Relaxed structures from a DFT study of these cases:
- the reaction Cu* + 2 HCl(g) + 2 N2H4(g) → CuCl2(N2H4)2(g) + H2(g) at the added Cu atom (originally bonded to 3 Cu) on Cu(111) with an adatom
- the etch reaction Cu(s) + 2 HCl(g) + 2 N2H4(g) → CuCl2(N2H4)2(g) + H2(g) of bulk Cu (Fm-3m)
- the added Cu atom (originally bonded to 3 Cu) carrying 2 Cl and 1 N2H4 on Cu(111) with an adatom

They can include metastable forms and reference structures, such as a clean host or a free molecule. Learned potentials proposed many of the starting structures, and made any amorphous part.

A slab (Cl2Cu76H8N4), relaxed in r2SCAN+rVV10 with the first 25 atoms held:
90
Lattice="12.5875 0 0 6.2938 10.9011 0 0 0 25" pbc="T T F"
Cu 1.259 0.727 6
Cu 3.776 0.727 6
Cu 6.294 0.727 6
Cu 8.811 0.727 6
Cu 11.329 0.727 6
Cu 2.518 2.907 6
Cu 5.035 2.907 6
Cu 7.553 2.907 6
Cu 10.07 2.907 6
Cu 12.588 2.907 6
Cu 3.776 5.087 6
Cu 6.294 5.087 6
Cu 8.811 5.087 6
Cu 11.329 5.087 6
Cu 13.846 5.087 6
Cu 5.035 7.267 6
Cu 7.553 7.267 6
Cu 10.07 7.267 6
Cu 12.588 7.267 6
Cu 15.105 7.267 6
Cu 6.294 9.448 6
Cu 8.811 9.448 6
Cu 11.329 9.448 6
Cu 13.846 9.448 6
Cu 16.364 9.448 6
Cu 7.555 1.426 8.049
Cu 2.528 1.464 8.039
Cu 5.027 1.482 7.998
Cu 10.07 1.453 8.029
Cu 12.585 1.454 8.022
Cu 8.808 3.632 8.021
Cu 11.33 3.631 8.027
Cu 6.284 3.657 8.031
Cu 7.557 5.821 8.022
Cu 15.112 5.793 8.048
Cu 6.292 7.995 8.024
Cu 13.844 7.985 8.037
Cu 16.363 7.994 8.019
Cu 7.545 10.178 8.016
Cu 10.063 10.151 8.009
Cu 12.613 10.157 8.027
Cu 17.612 10.174 8.023
Cu 3.778 3.63 8.073
Cu 13.859 3.642 8.051
Cu 5.033 5.803 8.051
Cu 10.077 5.821 8.052
Cu 12.574 5.824 8.05
Cu 8.821 8.004 8.062
Cu 11.32 7.996 8.057
Cu 15.091 10.183 8.07
Cu 5.059 0.02 9.906
Cu 6.317 2.21 9.99
Cu 13.81 2.16 10.046
Cu 8.777 10.89 10.042
Cu 10.073 0.006 10.071
Cu 3.778 2.121 10.146
Cu 8.819 2.19 10.06
Cu 11.32 2.176 10.065
Cu 12.576 4.347 10.066
Cu 5.063 4.383 10.132
Cu 7.568 4.373 10.059
Cu 10.065 4.35 10.063
Cu 15.086 4.358 10.132
Cu 8.791 6.541 10.059
Cu 11.32 6.512 10.124
Cu 13.87 6.518 10.053
Cu 6.302 6.555 10.064
Cu 16.371 6.57 10.054
Cu 7.532 8.726 10.07
Cu 12.616 8.692 10.059
Cu 15.124 8.716 10.057
Cu 17.622 8.73 10.061
Cu 18.862 10.898 10.054
Cu 7.54 0.012 10.231
Cu 10.048 8.773 10.153
Cu 3.972 0.19 11.958
Cl 3.822 3.594 12.078
Cl 11.406 8.039 12.108
N 13.284 10.789 12.363
H 5.963 1.599 12.516
H 13.064 9.803 12.51
H 1.606 0.241 12.584
N 5.833 0.635 12.829
H 7.812 0.125 12.916
H 8.974 8.906 13.051
N 8.68 10.873 13.189
H 7.518 9.295 13.666
N 8.506 9.531 13.703
H 5.819 0.642 13.848
H 2.38 0.601 13.986
